Relaxed crystal structures

SbAs (R3m), relaxed in r2SCAN+D4:
{"group": "R3m", "cell": {"a": 4.053, "c": 10.937}, "sites": [["Sb", "3a", 0, 0, 0.23], ["As", "3a", 0, 0, 0.7698]]}

Ra6SbAs2 (C2/m), relaxed in r2SCAN+D4:
{"group": "C2/m", "cell": {"a": 8.614, "b": 14.913, "c": 8.899, "beta": 108.94}, "sites": [["Sb", "2b", 0, 0.5, 0], ["As", "4g", 0, 0.166, 0], ["Ra", "4i", 0.2244, 0, 0.2183], ["Ra", "8j", 0.2471, 0.3256, 0.2166]]}

Ra6HgAs2 (C2/m), relaxed in r2SCAN+D4:
{"group": "C2/m", "cell": {"a": 8.423, "b": 15.001, "c": 8.532, "beta": 109.23}, "sites": [["Hg", "2b", 0, 0.5, 0], ["As", "4g", 0, 0.1618, 0], ["Ra", "4i", 0.2239, 0, 0.243], ["Ra", "8j", 0.246, 0.3235, 0.2281]]}

Ra2Hg (R-3m), no spin, relaxed in r2SCAN+D4:
{"group": "R-3m", "cell": {"a": 5.099, "c": 23.501}, "sites": [["Hg", "3a", 0, 0, 0], ["Ra", "6c", 0, 0, 0.2513]]}

Ra4HgSb (Cmmm), relaxed in r2SCAN+D4:
{"group": "Cmmm", "cell": {"a": 6.178, "b": 16.16, "c": 6.132}, "sites": [["Hg", "2a", 0, 0, 0], ["Sb", "2c", 0.5, 0, 0.5], ["Ra", "4i", 0, 0.372, 0], ["Ra", "4j", 0, 0.1248, 0.5]]}

Ra5Hg4Sb2 (P-3m1), relaxed in r2SCAN+D4:
{"group": "P-3m1", "cell": {"a": 5.222, "c": 21.066}, "sites": [["Ra", "1a", 0, 0, 0], ["Hg", "2d", "1/3", "2/3", 0.1034], ["Hg", "2d", "2/3", "1/3", 0.1016], ["Ra", "2c", 0, 0, 0.2149], ["Sb", "2d", "1/3", "2/3", 0.3075], ["Ra", "2d", "2/3", "1/3", 0.3916]]}

Ra5Hg4As2 (P-3m1), relaxed in r2SCAN+D4:
{"group": "P-3m1", "cell": {"a": 5.071, "c": 21.097}, "sites": [["Ra", "1a", 0, 0, 0], ["Hg", "2d", "1/3", "2/3", 0.106], ["Hg", "2d", "2/3", "1/3", 0.1046], ["Ra", "2c", 0, 0, 0.2215], ["As", "2d", "1/3", "2/3", 0.3086], ["Ra", "2d", "2/3", "1/3", 0.3849]]}

Ra4Hg4As (P-3m1), relaxed in r2SCAN+D4:
{"group": "P-3m1", "cell": {"a": 5.143, "c": 16.354}, "sites": [["As", "1a", 0, 0, 0], ["Ra", "2d", "1/3", "2/3", 0.1031], ["Hg", "2c", 0, 0, 0.2497], ["Hg", "2d", "2/3", "1/3", 0.2532], ["Ra", "2d", "1/3", "2/3", 0.377]]}

Ra5Hg3Sb (Cmmm), relaxed in r2SCAN+D4:
{"group": "Cmmm", "cell": {"a": 6.06, "b": 42.334, "c": 6.038}, "sites": [["Ra", "2b", 0.5, 0, 0], ["Ra", "2d", 0, 0, 0.5], ["Hg", "4i", 0, 0.0508, 0], ["Hg", "4j", 0, 0.4505, 0.5], ["Ra", "4i", 0, 0.3984, 0], ["Ra", "4j", 0, 0.1014, 0.5], ["Hg", "4i", 0, 0.1522, 0], ["Sb", "4j", 0, 0.3463, 0.5], ["Ra", "4i", 0, 0.2976, 0], ["Ra", "4j", 0, 0.201, 0.5]]}

Ra21Hg14Sb4 (Fmmm), relaxed in r2SCAN+rVV10:
{"group": "Fmmm", "cell": {"a": 6.036, "b": 18.131, "c": 58.9}, "sites": [["Ra", "4b", 0, 0, 0.5], ["Ra", "8h", 0, 0.1666, 0], ["Hg", "8i", 0, 0, 0.0351], ["Hg", "16m", 0, 0.3331, 0.0356], ["Ra", "8i", 0, 0, 0.429], ["Ra", "16m", 0, 0.1656, 0.0715], ["Hg", "8i", 0, 0, 0.1072], ["Hg", "16m", 0, 0.3323, 0.1057], ["Ra", "8i", 0, 0, 0.3581], ["Ra", "16m", 0, 0.1699, 0.1441], ["Hg", "8i", 0, 0, 0.1805], ["Sb", "16m", 0, 0.3449, 0.1798], ["Ra", "8i", 0, 0, 0.2827], ["Ra", "16m", 0, 0.1723, 0.2136]]}

Ra5Hg3Sb (Cmmm), relaxed in r2SCAN+rVV10:
{"group": "Cmmm", "cell": {"a": 5.992, "b": 41.855, "c": 5.994}, "sites": [["Ra", "2b", 0.5, 0, 0], ["Ra", "2d", 0, 0, 0.5], ["Hg", "4i", 0, 0.0536, 0], ["Sb", "4j", 0, 0.4453, 0.5], ["Ra", "4i", 0, 0.395, 0], ["Ra", "4j", 0, 0.105, 0.5], ["Hg", "4i", 0, 0.1575, 0], ["Hg", "4j", 0, 0.3404, 0.5], ["Ra", "4i", 0, 0.2952, 0], ["Ra", "4j", 0, 0.2049, 0.5]]}

Ra5Hg3Sb (Cmmm), no spin, relaxed in r2SCAN+D4:
{"group": "Cmmm", "cell": {"a": 6.024, "b": 42.085, "c": 6.026}, "sites": [["Ra", "2b", 0.5, 0, 0], ["Ra", "2d", 0, 0, 0.5], ["Hg", "4i", 0, 0.0535, 0], ["Sb", "4j", 0, 0.4453, 0.5], ["Ra", "4i", 0, 0.3953, 0], ["Ra", "4j", 0, 0.1048, 0.5], ["Hg", "4i", 0, 0.1575, 0], ["Hg", "4j", 0, 0.3404, 0.5], ["Ra", "4i", 0, 0.2954, 0], ["Ra", "4j", 0, 0.2048, 0.5]]}

Ra5Hg3Sb (Cmcm), relaxed in r2SCAN+D4:
{"group": "Cmcm", "cell": {"a": 6.048, "b": 41.847, "c": 6.041}, "sites": [["Sb", "4c", 0, 0.3019, 0.25], ["Hg", "4c", 0, 0.1932, 0.25], ["Hg", "4c", 0, 0.4091, 0.25], ["Hg", "4c", 0, 0.0938, 0.25], ["Ra", "4c", 0, 0.7501, 0.25], ["Ra", "4c", 0, 0.8546, 0.25], ["Ra", "4c", 0, 0.6453, 0.25], ["Ra", "4c", 0, 0.954, 0.25], ["Ra", "4c", 0, 0.5455, 0.25]]}

Ra5Hg3Sb (P21/c), relaxed in r2SCAN+D4:
{"group": "P2_1/a", "cell": {"a": 9.04, "b": 9.389, "c": 18.721, "beta": 85.76}, "sites": [["Ra", "4e", 0.2437, 0.0061, 0.2438], ["Ra", "4e", 0.1142, 0.3562, 0.1156], ["Ra", "4e", 0.0403, 0.3189, 0.4048], ["Ra", "4e", 0.9744, 0.7983, 0.083], ["Ra", "4e", 0.8903, 0.8235, 0.3805], ["Hg", "4e", 0.8572, 0.1161, 0.2605], ["Hg", "4e", 0.142, 0.6287, 0.2457], ["Sb", "4e", 0.2299, 0.5456, 0.9558], ["Hg", "4e", 0.3038, 0.4781, 0.5433]]}

Ra5Hg3Sb (I4/mmm), relaxed in r2SCAN+D4:
{"group": "I4/mmm", "cell": {"a": 5.828, "c": 44.768}, "sites": [["Hg", "2a", 0, 0, 0], ["Hg", "2b", 0, 0, 0.5], ["Ra", "8g", 0, 0.5, 0.0489], ["Hg", "4e", 0, 0, 0.0966], ["Hg", "4e", 0, 0, 0.4002], ["Ra", "8g", 0, 0.5, 0.1457], ["Sb", "4e", 0, 0, 0.2013], ["Ra", "4e", 0, 0, 0.279]]}
